Relaxed crystal structures

Ag16Sn7MoSe8S15Cl (P1), relaxed in r2SCAN+rVV10:
{"group": "P1", "cell": {"a": 12.252, "b": 9.815, "c": 9.918, "alpha": 93.08, "beta": 90.94, "gamma": 90.98}, "sites": [["Mo", "1a", 0.9859, 0.3802, 0.0756], ["Cl", "1a", 0.1479, 0.2611, 0.1017], ["Ag", "1a", 0.1917, 0.043, 0.9106], ["Ag", "1a", 0.8429, 0.0985, 0.9268], ["Ag", "1a", 0.1624, 0.6105, 0.4188], ["Ag", "1a", 0.8277, 0.5669, 0.423], ["Ag", "1a", 0.6839, 0.3114, 0.7118], ["Ag", "1a", 0.3215, 0.3118, 0.6288], ["Ag", "1a", 0.6642, 0.827, 0.1494], ["Ag", "1a", 0.3008, 0.7583, 0.1943], ["Ag", "1a", 0.2076, 0.151, 0.3912], ["Ag", "1a", 0.8387, 0.1874, 0.3297], ["Ag", "1a", 0.1738, 0.6743, 0.8414], ["Ag", "1a", 0.8351, 0.6858, 0.8235], ["Ag", "1a", 0.6525, 0.4279, 0.0738], ["Ag", "1a", 0.339, 0.4825, 0.0522], ["Ag", "1a", 0.6769, 0.9249, 0.5596], ["Ag", "1a", 0.322, 0.9363, 0.5607], ["Sn", "1a", -0.0007, 0.9048, 0.5729], ["Sn", "1a", 0.4992, 0.6453, 0.8119], ["Sn", "1a", 0.5105, 0.1393, 0.3144], ["Sn", "1a", 0.0003, 0.3356, 0.6566], ["Sn", "1a", -0.0106, 0.8136, 0.1584], ["Sn", "1a", 0.5101, 0.5576, 0.4011], ["Sn", "1a", 0.5026, 0.0637, 0.8958], ["Se", "1a", -0.0056, 0.5656, 0.2474], ["Se", "1a", 0.01, 0.0971, 0.7646], ["Se", "1a", 0.4772, 0.8309, 0.0069], ["Se", "1a", 0.5181, 0.3253, 0.5144], ["Se", "1a", -0.0033, 0.5062, 0.8722], ["Se", "1a", 0.009, 0.02, 0.3457], ["Se", "1a", 0.4973, 0.7591, 0.5822], ["Se", "1a", 0.4843, 0.2556, 0.086], ["S", "1a", 0.8227, 0.2825, 0.1012], ["S", "1a", 0.1617, 0.779, 0.6099], ["S", "1a", 0.838, 0.7702, 0.5905], ["S", "1a", 0.6658, 0.5308, 0.8466], ["S", "1a", 0.3338, 0.5112, 0.8141], ["S", "1a", 0.6761, 0.0197, 0.3317], ["S", "1a", 0.351, -0.005, 0.3212], ["S", "1a", 0.15, 0.3639, 0.506], ["S", "1a", 0.8299, 0.3448, 0.5362], ["S", "1a", 0.1593, 0.8428, 0.0402], ["S", "1a", 0.8354, 0.8599, 0.0173], ["S", "1a", 0.6643, 0.6024, 0.2683], ["S", "1a", 0.3332, 0.5375, 0.292], ["S", "1a", 0.6688, 0.0726, 0.7767], ["S", "1a", 0.3424, 0.1012, 0.7635]]}

Ag15InSn7TcSe8S16 (P1), relaxed in r2SCAN+rVV10:
{"group": "P1", "cell": {"a": 12.315, "b": 9.882, "c": 9.81, "alpha": 92.56, "beta": 89.77, "gamma": 89.32}, "sites": [["Tc", "1a", 0.182, 0.1472, 0.2993], ["In", "1a", -0.0115, 0.8124, 0.1363], ["Ag", "1a", 0.1846, 0.0613, 0.9911], ["Ag", "1a", 0.8276, 0.0626, 0.8949], ["Ag", "1a", 0.1765, 0.5455, 0.3935], ["Ag", "1a", 0.8235, 0.5656, 0.4466], ["Ag", "1a", 0.6697, 0.3364, 0.6876], ["Ag", "1a", 0.3176, 0.3117, 0.6642], ["Ag", "1a", 0.6673, 0.8126, 0.1669], ["Ag", "1a", 0.2988, 0.8701, 0.1896], ["Ag", "1a", 0.8223, 0.1866, 0.3096], ["Ag", "1a", 0.1947, 0.6907, 0.7945], ["Ag", "1a", 0.8424, 0.6657, 0.8228], ["Ag", "1a", 0.6735, 0.4126, 0.088], ["Ag", "1a", 0.3286, 0.4542, 0.0703], ["Ag", "1a", 0.6789, 0.9329, 0.5635], ["Ag", "1a", 0.3172, 0.9037, 0.6192], ["Sn", "1a", -0.006, 0.4014, 0.0652], ["Sn", "1a", 0.0024, 0.8963, 0.5626], ["Sn", "1a", 0.5051, 0.646, 0.8214], ["Sn", "1a", 0.5057, 0.1519, 0.3203], ["Sn", "1a", 0.0005, 0.3065, 0.6429], ["Sn", "1a", 0.499, 0.5744, 0.3956], ["Sn", "1a", 0.4954, 0.0659, 0.8962], ["Se", "1a", -0.0123, 0.5815, 0.2604], ["Se", "1a", 0.018, 0.079, 0.7625], ["Se", "1a", 0.4861, 0.8373, 0.0145], ["Se", "1a", 0.4991, 0.343, 0.5119], ["Se", "1a", 0.0185, 0.505, 0.8272], ["Se", "1a", -0.0011, 0.0134, 0.3307], ["Se", "1a", 0.5057, 0.7644, 0.5905], ["Se", "1a", 0.4916, 0.2619, 0.0875], ["S", "1a", 0.1691, 0.2891, 0.1009], ["S", "1a", 0.8399, 0.2603, 0.0714], ["S", "1a", 0.1611, 0.756, 0.5591], ["S", "1a", 0.8384, 0.7768, 0.5937], ["S", "1a", 0.67, 0.5276, 0.858], ["S", "1a", 0.3433, 0.5159, 0.8285], ["S", "1a", 0.6671, 0.0211, 0.3305], ["S", "1a", 0.344, 0.0289, 0.3798], ["S", "1a", 0.1602, 0.3199, 0.4986], ["S", "1a", 0.8326, 0.3297, 0.527], ["S", "1a", 0.1605, 0.8189, 0.0146], ["S", "1a", 0.8246, 0.844, 0.0115], ["S", "1a", 0.667, 0.5904, 0.2791], ["S", "1a", 0.3407, 0.6201, 0.2667], ["S", "1a", 0.6537, 0.0974, 0.7638], ["S", "1a", 0.3234, 0.0954, 0.7899]]}

Ag15InSn7TcSe8S16 (P1), relaxed in r2SCANh:
{"group": "P1", "cell": {"a": 12.412, "b": 9.979, "c": 9.938, "alpha": 93.27, "beta": 89.98, "gamma": 90}, "sites": [["Tc", "1a", 0.1728, 0.1683, 0.3217], ["In", "1a", 0.9993, 0.8168, 0.1376], ["Ag", "1a", 0.1795, 0.072, 0.9317], ["Ag", "1a", 0.824, 0.0673, 0.9271], ["Ag", "1a", 0.1715, 0.5665, 0.4211], ["Ag", "1a", 0.8285, 0.5702, 0.4259], ["Ag", "1a", 0.6751, 0.3239, 0.684], ["Ag", "1a", 0.3279, 0.3267, 0.6721], ["Ag", "1a", 0.6741, 0.8187, 0.173], ["Ag", "1a", 0.3225, 0.8196, 0.1867], ["Ag", "1a", 0.8228, 0.1768, 0.323], ["Ag", "1a", 0.1791, 0.6905, 0.8245], ["Ag", "1a", 0.8321, 0.6752, 0.822], ["Ag", "1a", 0.6756, 0.4265, 0.073], ["Ag", "1a", 0.3259, 0.4283, 0.0693], ["Ag", "1a", 0.6782, 0.9256, 0.5722], ["Ag", "1a", 0.3242, 0.9195, 0.5808], ["Sn", "1a", 0.9966, 0.3986, 0.0726], ["Sn", "1a", 0.0014, 0.8968, 0.5683], ["Sn", "1a", 0.5001, 0.6459, 0.8194], ["Sn", "1a", 0.5024, 0.1486, 0.3168], ["Sn", "1a", -0.0026, 0.3125, 0.6495], ["Sn", "1a", 0.5016, 0.5675, 0.3966], ["Sn", "1a", 0.4994, 0.066, 0.8928], ["Se", "1a", 0.9993, 0.5871, 0.257], ["Se", "1a", 0.0029, 0.0861, 0.7616], ["Se", "1a", 0.496, 0.8396, 0.0068], ["Se", "1a", 0.503, 0.3385, 0.5071], ["Se", "1a", 0.0073, 0.5029, 0.8391], ["Se", "1a", 0.9993, 0.01, 0.3418], ["Se", "1a", 0.5013, 0.7566, 0.5895], ["Se", "1a", 0.4989, 0.2559, 0.0866], ["S", "1a", 0.1614, 0.2741, 0.1007], ["S", "1a", 0.8372, 0.2708, 0.092], ["S", "1a", 0.161, 0.7683, 0.5887], ["S", "1a", 0.8402, 0.7732, 0.5917], ["S", "1a", 0.6629, 0.527, 0.8451], ["S", "1a", 0.337, 0.5246, 0.8409], ["S", "1a", 0.6603, 0.0209, 0.3421], ["S", "1a", 0.3377, 0.0277, 0.3495], ["S", "1a", 0.1602, 0.3355, 0.5202], ["S", "1a", 0.8368, 0.3423, 0.5271], ["S", "1a", 0.1687, 0.8472, 0.0272], ["S", "1a", 0.8329, 0.8416, 0.0206], ["S", "1a", 0.6632, 0.593, 0.2754], ["S", "1a", 0.339, 0.5903, 0.2755], ["S", "1a", 0.6613, 0.0934, 0.7723], ["S", "1a", 0.3379, 0.0981, 0.7716]]}

Ag15GaSn7TcSe8S16 (P1), relaxed in r2SCAN+rVV10:
{"group": "P1", "cell": {"a": 12.248, "b": 9.853, "c": 9.814, "alpha": 92.62, "beta": 89.69, "gamma": 89.33}, "sites": [["Tc", "1a", 0.1782, 0.1467, 0.2975], ["Ga", "1a", -0.0078, 0.8109, 0.1364], ["Ag", "1a", 0.1806, 0.0636, 0.988], ["Ag", "1a", 0.8339, 0.0625, 0.9064], ["Ag", "1a", 0.1722, 0.5492, 0.3964], ["Ag", "1a", 0.8269, 0.5704, 0.4393], ["Ag", "1a", 0.6715, 0.3337, 0.6864], ["Ag", "1a", 0.3149, 0.3126, 0.6643], ["Ag", "1a", 0.6729, 0.8121, 0.165], ["Ag", "1a", 0.298, 0.8674, 0.1882], ["Ag", "1a", 0.8285, 0.1772, 0.3133], ["Ag", "1a", 0.1874, 0.6917, 0.8058], ["Ag", "1a", 0.8406, 0.675, 0.8271], ["Ag", "1a", 0.6697, 0.4146, 0.0819], ["Ag", "1a", 0.3268, 0.4577, 0.0697], ["Ag", "1a", 0.6786, 0.9408, 0.5661], ["Ag", "1a", 0.3174, 0.906, 0.6164], ["Sn", "1a", 0.9923, 0.4063, 0.0653], ["Sn", "1a", 0.0012, 0.8936, 0.5601], ["Sn", "1a", 0.5037, 0.6478, 0.8209], ["Sn", "1a", 0.5048, 0.1527, 0.3213], ["Sn", "1a", 0.9986, 0.3071, 0.6412], ["Sn", "1a", 0.499, 0.5755, 0.3963], ["Sn", "1a", 0.4958, 0.0671, 0.8983], ["Se", "1a", 0.9894, 0.5962, 0.2533], ["Se", "1a", 0.0178, 0.0788, 0.7584], ["Se", "1a", 0.488, 0.8377, 0.0167], ["Se", "1a", 0.4985, 0.3436, 0.5135], ["Se", "1a", 0.0146, 0.5054, 0.8259], ["Se", "1a", 0.9997, -0.001, 0.3217], ["Se", "1a", 0.5064, 0.7665, 0.5905], ["Se", "1a", 0.4887, 0.2631, 0.089], ["S", "1a", 0.167, 0.2918, 0.1011], ["S", "1a", 0.8384, 0.2643, 0.078], ["S", "1a", 0.1608, 0.7541, 0.5675], ["S", "1a", 0.8356, 0.7769, 0.5952], ["S", "1a", 0.6703, 0.5296, 0.8544], ["S", "1a", 0.3407, 0.5182, 0.8282], ["S", "1a", 0.6662, 0.0198, 0.3304], ["S", "1a", 0.3416, 0.0293, 0.378], ["S", "1a", 0.1586, 0.3205, 0.4962], ["S", "1a", 0.8323, 0.3336, 0.5219], ["S", "1a", 0.1504, 0.8231, 0.0226], ["S", "1a", 0.8395, 0.8436, 0.024], ["S", "1a", 0.6665, 0.5894, 0.2767], ["S", "1a", 0.3392, 0.6199, 0.2687], ["S", "1a", 0.6591, 0.0972, 0.7728], ["S", "1a", 0.3234, 0.0958, 0.7905]]}

Ag15Sn7TcBSe8S16 (P1), relaxed in r2SCAN+rVV10:
{"group": "P1", "cell": {"a": 12.139, "b": 9.715, "c": 9.863, "alpha": 91.92, "beta": 90.62, "gamma": 90.12}, "sites": [["Tc", "1a", 0.1689, 0.162, 0.3318], ["B", "1a", -0.002, 0.7838, 0.0985], ["Ag", "1a", 0.1713, 0.0953, 0.9362], ["Ag", "1a", 0.8417, 0.065, 0.955], ["Ag", "1a", 0.1571, 0.5977, 0.4349], ["Ag", "1a", 0.8328, 0.6207, 0.4006], ["Ag", "1a", 0.6798, 0.3053, 0.6671], ["Ag", "1a", 0.3122, 0.2937, 0.6711], ["Ag", "1a", 0.6997, 0.7995, 0.1909], ["Ag", "1a", 0.3066, 0.7988, 0.1418], ["Ag", "1a", 0.8406, 0.1724, 0.3607], ["Ag", "1a", 0.2005, 0.6811, 0.8784], ["Ag", "1a", 0.8366, 0.6801, 0.824], ["Ag", "1a", 0.6689, 0.3973, 0.057], ["Ag", "1a", 0.3154, 0.4762, 0.0634], ["Ag", "1a", 0.6887, 0.9841, 0.5676], ["Ag", "1a", 0.324, 0.8992, 0.5584], ["Sn", "1a", 0.9968, 0.4048, 0.0741], ["Sn", "1a", 0.0032, 0.9036, 0.5751], ["Sn", "1a", 0.512, 0.6458, 0.8152], ["Sn", "1a", 0.4974, 0.143, 0.3123], ["Sn", "1a", 0.9934, 0.3256, 0.644], ["Sn", "1a", 0.5018, 0.5658, 0.4019], ["Sn", "1a", 0.4965, 0.0615, 0.9017], ["Se", "1a", 1.0057, 0.6251, 0.2329], ["Se", "1a", -0.0033, 0.0973, 0.766], ["Se", "1a", 0.5056, 0.826, 0.0194], ["Se", "1a", 0.4945, 0.325, 0.5129], ["Se", "1a", 0.0138, 0.5113, 0.8383], ["Se", "1a", 0.0033, 0.996, 0.3389], ["Se", "1a", 0.5186, 0.7663, 0.5843], ["Se", "1a", 0.4787, 0.2619, 0.0829], ["S", "1a", 0.1683, 0.285, 0.1129], ["S", "1a", 0.8401, 0.268, 0.1157], ["S", "1a", 0.1585, 0.765, 0.629], ["S", "1a", 0.8312, 0.7885, 0.5974], ["S", "1a", 0.675, 0.5153, 0.8376], ["S", "1a", 0.3466, 0.5111, 0.8206], ["S", "1a", 0.6672, 0.0212, 0.3236], ["S", "1a", 0.3313, 0.0071, 0.3301], ["S", "1a", 0.1576, 0.3471, 0.51], ["S", "1a", 0.8339, 0.3781, 0.5166], ["S", "1a", 0.1241, 0.8566, 0.0371], ["S", "1a", 0.8629, 0.8287, 0.0394], ["S", "1a", 0.6599, 0.564, 0.2636], ["S", "1a", 0.3292, 0.5927, 0.2897], ["S", "1a", 0.6712, 0.0887, 0.798], ["S", "1a", 0.3298, 0.065, 0.7728]]}

Ag15AlSn7TcSe8S16 (P1), relaxed in r2SCAN+rVV10:
{"group": "P1", "cell": {"a": 12.241, "b": 9.846, "c": 9.82, "alpha": 92.65, "beta": 89.75, "gamma": 89.36}, "sites": [["Tc", "1a", 0.1779, 0.1465, 0.2967], ["Al", "1a", -0.0071, 0.8123, 0.1388], ["Ag", "1a", 0.1785, 0.0649, 0.9869], ["Ag", "1a", 0.8327, 0.0614, 0.9066], ["Ag", "1a", 0.1712, 0.5501, 0.3989], ["Ag", "1a", 0.8266, 0.5701, 0.4381], ["Ag", "1a", 0.6712, 0.335, 0.6858], ["Ag", "1a", 0.3145, 0.3118, 0.6637], ["Ag", "1a", 0.6733, 0.8128, 0.1657], ["Ag", "1a", 0.2981, 0.8668, 0.1859], ["Ag", "1a", 0.8284, 0.1778, 0.3122], ["Ag", "1a", 0.1883, 0.6903, 0.8085], ["Ag", "1a", 0.8406, 0.678, 0.829], ["Ag", "1a", 0.6697, 0.4145, 0.0813], ["Ag", "1a", 0.3275, 0.4585, 0.0699], ["Ag", "1a", 0.6793, 0.9409, 0.567], ["Ag", "1a", 0.3186, 0.907, 0.6153], ["Sn", "1a", 0.9923, 0.4073, 0.0648], ["Sn", "1a", 0.0015, 0.8922, 0.5614], ["Sn", "1a", 0.5041, 0.6478, 0.821], ["Sn", "1a", 0.5048, 0.1527, 0.3213], ["Sn", "1a", 0.9982, 0.3072, 0.641], ["Sn", "1a", 0.4984, 0.5757, 0.396], ["Sn", "1a", 0.4953, 0.0671, 0.8983], ["Se", "1a", 0.9895, 0.5977, 0.2526], ["Se", "1a", 0.0167, 0.0788, 0.7584], ["Se", "1a", 0.4882, 0.8377, 0.0167], ["Se", "1a", 0.498, 0.3438, 0.5133], ["Se", "1a", 0.014, 0.5057, 0.8255], ["Se", "1a", 0.9994, -0.0027, 0.3225], ["Se", "1a", 0.5068, 0.7665, 0.5906], ["Se", "1a", 0.4887, 0.263, 0.0892], ["S", "1a", 0.167, 0.2929, 0.1015], ["S", "1a", 0.8386, 0.2646, 0.0776], ["S", "1a", 0.1616, 0.7539, 0.5702], ["S", "1a", 0.8356, 0.7757, 0.5955], ["S", "1a", 0.671, 0.5303, 0.8545], ["S", "1a", 0.3415, 0.5171, 0.8282], ["S", "1a", 0.6663, 0.0201, 0.3315], ["S", "1a", 0.3414, 0.0286, 0.3767], ["S", "1a", 0.158, 0.3201, 0.496], ["S", "1a", 0.8319, 0.3333, 0.5214], ["S", "1a", 0.148, 0.8241, 0.0228], ["S", "1a", 0.8413, 0.8444, 0.0274], ["S", "1a", 0.6657, 0.5894, 0.2761], ["S", "1a", 0.3379, 0.6199, 0.2695], ["S", "1a", 0.6584, 0.0984, 0.7727], ["S", "1a", 0.3227, 0.0957, 0.7909]]}

Ag15InSn7TcSe8S16 (P1), relaxed in r2SCAN:
{"group": "P1", "cell": {"a": 12.395, "b": 9.984, "c": 9.946, "alpha": 92.87, "beta": 90, "gamma": 89.99}, "sites": [["Tc", "1a", 0.173, 0.1681, 0.3216], ["In", "1a", 0.9993, 0.8178, 0.1363], ["Ag", "1a", 0.1785, 0.0743, 0.9295], ["Ag", "1a", 0.8234, 0.0698, 0.9244], ["Ag", "1a", 0.1724, 0.5683, 0.4196], ["Ag", "1a", 0.8266, 0.5726, 0.4242], ["Ag", "1a", 0.6755, 0.3262, 0.6803], ["Ag", "1a", 0.3267, 0.3286, 0.6702], ["Ag", "1a", 0.6751, 0.8211, 0.1724], ["Ag", "1a", 0.3224, 0.824, 0.1836], ["Ag", "1a", 0.8217, 0.1756, 0.3227], ["Ag", "1a", 0.178, 0.6869, 0.8248], ["Ag", "1a", 0.8302, 0.6748, 0.8228], ["Ag", "1a", 0.6757, 0.4256, 0.0735], ["Ag", "1a", 0.3254, 0.4274, 0.0713], ["Ag", "1a", 0.6783, 0.9255, 0.5735], ["Ag", "1a", 0.3234, 0.9193, 0.5813], ["Sn", "1a", 0.9964, 0.3993, 0.0723], ["Sn", "1a", 0.0013, 0.8961, 0.5678], ["Sn", "1a", 0.4995, 0.6456, 0.8192], ["Sn", "1a", 0.5019, 0.1489, 0.3168], ["Sn", "1a", -0.0028, 0.3138, 0.6473], ["Sn", "1a", 0.5009, 0.5691, 0.395], ["Sn", "1a", 0.4989, 0.0671, 0.8915], ["Se", "1a", 0.9989, 0.5876, 0.2578], ["Se", "1a", 0.0021, 0.086, 0.7613], ["Se", "1a", 0.4967, 0.8395, 0.0073], ["Se", "1a", 0.5022, 0.3391, 0.5076], ["Se", "1a", 0.006, 0.5051, 0.8373], ["Se", "1a", 0.9996, 0.0115, 0.3397], ["Se", "1a", 0.5011, 0.7586, 0.5883], ["Se", "1a", 0.4988, 0.2576, 0.0853], ["S", "1a", 0.1618, 0.2722, 0.101], ["S", "1a", 0.8366, 0.2694, 0.0915], ["S", "1a", 0.1616, 0.7663, 0.5889], ["S", "1a", 0.839, 0.7716, 0.5916], ["S", "1a", 0.6631, 0.5249, 0.8446], ["S", "1a", 0.3359, 0.5225, 0.8414], ["S", "1a", 0.6605, 0.0193, 0.3424], ["S", "1a", 0.3357, 0.027, 0.3494], ["S", "1a", 0.161, 0.3357, 0.5159], ["S", "1a", 0.836, 0.3433, 0.5228], ["S", "1a", 0.1687, 0.8476, 0.0232], ["S", "1a", 0.8321, 0.8433, 0.0179], ["S", "1a", 0.6632, 0.5941, 0.272], ["S", "1a", 0.3379, 0.5934, 0.2721], ["S", "1a", 0.6614, 0.0953, 0.7693], ["S", "1a", 0.3365, 0.099, 0.7688]]}

Ag15GaRhSn7Se8S16 (P1), relaxed in r2SCAN+rVV10:
{"group": "P1", "cell": {"a": 12.193, "b": 9.875, "c": 9.84, "alpha": 92.65, "beta": 89.94, "gamma": 90.16}, "sites": [["Rh", "1a", 0.1681, 0.1693, 0.3194], ["Ga", "1a", 0.0036, 0.8172, 0.1401], ["Ag", "1a", 0.1753, 0.0716, 0.9378], ["Ag", "1a", 0.8305, 0.0702, 0.9349], ["Ag", "1a", 0.1702, 0.5637, 0.4236], ["Ag", "1a", 0.8345, 0.5667, 0.4258], ["Ag", "1a", 0.6789, 0.3247, 0.6892], ["Ag", "1a", 0.3248, 0.3274, 0.6702], ["Ag", "1a", 0.6789, 0.8177, 0.1674], ["Ag", "1a", 0.3185, 0.823, 0.1916], ["Ag", "1a", 0.8261, 0.1598, 0.3227], ["Ag", "1a", 0.1738, 0.6911, 0.8291], ["Ag", "1a", 0.8389, 0.6845, 0.8271], ["Ag", "1a", 0.6741, 0.4324, 0.0706], ["Ag", "1a", 0.3233, 0.4251, 0.0712], ["Ag", "1a", 0.6797, 0.9288, 0.575], ["Ag", "1a", 0.3234, 0.9261, 0.575], ["Sn", "1a", 0.9968, 0.4019, 0.0728], ["Sn", "1a", 0.0034, 0.8936, 0.5615], ["Sn", "1a", 0.4981, 0.6472, 0.8201], ["Sn", "1a", 0.4979, 0.1494, 0.3185], ["Sn", "1a", 0.9985, 0.3086, 0.6441], ["Sn", "1a", 0.5025, 0.5689, 0.3978], ["Sn", "1a", 0.499, 0.0664, 0.8952], ["Se", "1a", 1.0019, 0.5992, 0.2531], ["Se", "1a", 0.0037, 0.0802, 0.7601], ["Se", "1a", 0.4947, 0.8375, 0.0139], ["Se", "1a", 0.5051, 0.3377, 0.513], ["Se", "1a", 0.0074, 0.5026, 0.8334], ["Se", "1a", 0.0078, 0.0057, 0.3281], ["Se", "1a", 0.5, 0.7629, 0.5883], ["Se", "1a", 0.4997, 0.2608, 0.0856], ["S", "1a", 0.1618, 0.2687, 0.1071], ["S", "1a", 0.834, 0.2732, 0.0969], ["S", "1a", 0.1651, 0.7631, 0.5899], ["S", "1a", 0.8386, 0.769, 0.5901], ["S", "1a", 0.6676, 0.5322, 0.842], ["S", "1a", 0.332, 0.5219, 0.8413], ["S", "1a", 0.6568, 0.0137, 0.3407], ["S", "1a", 0.3237, 0.0328, 0.3449], ["S", "1a", 0.1633, 0.3267, 0.5073], ["S", "1a", 0.8347, 0.3352, 0.5191], ["S", "1a", 0.1609, 0.8435, 0.032], ["S", "1a", 0.8476, 0.8426, 0.0297], ["S", "1a", 0.6676, 0.5933, 0.2751], ["S", "1a", 0.3376, 0.5901, 0.2727], ["S", "1a", 0.6668, 0.0917, 0.7763], ["S", "1a", 0.3336, 0.0968, 0.7723]]}
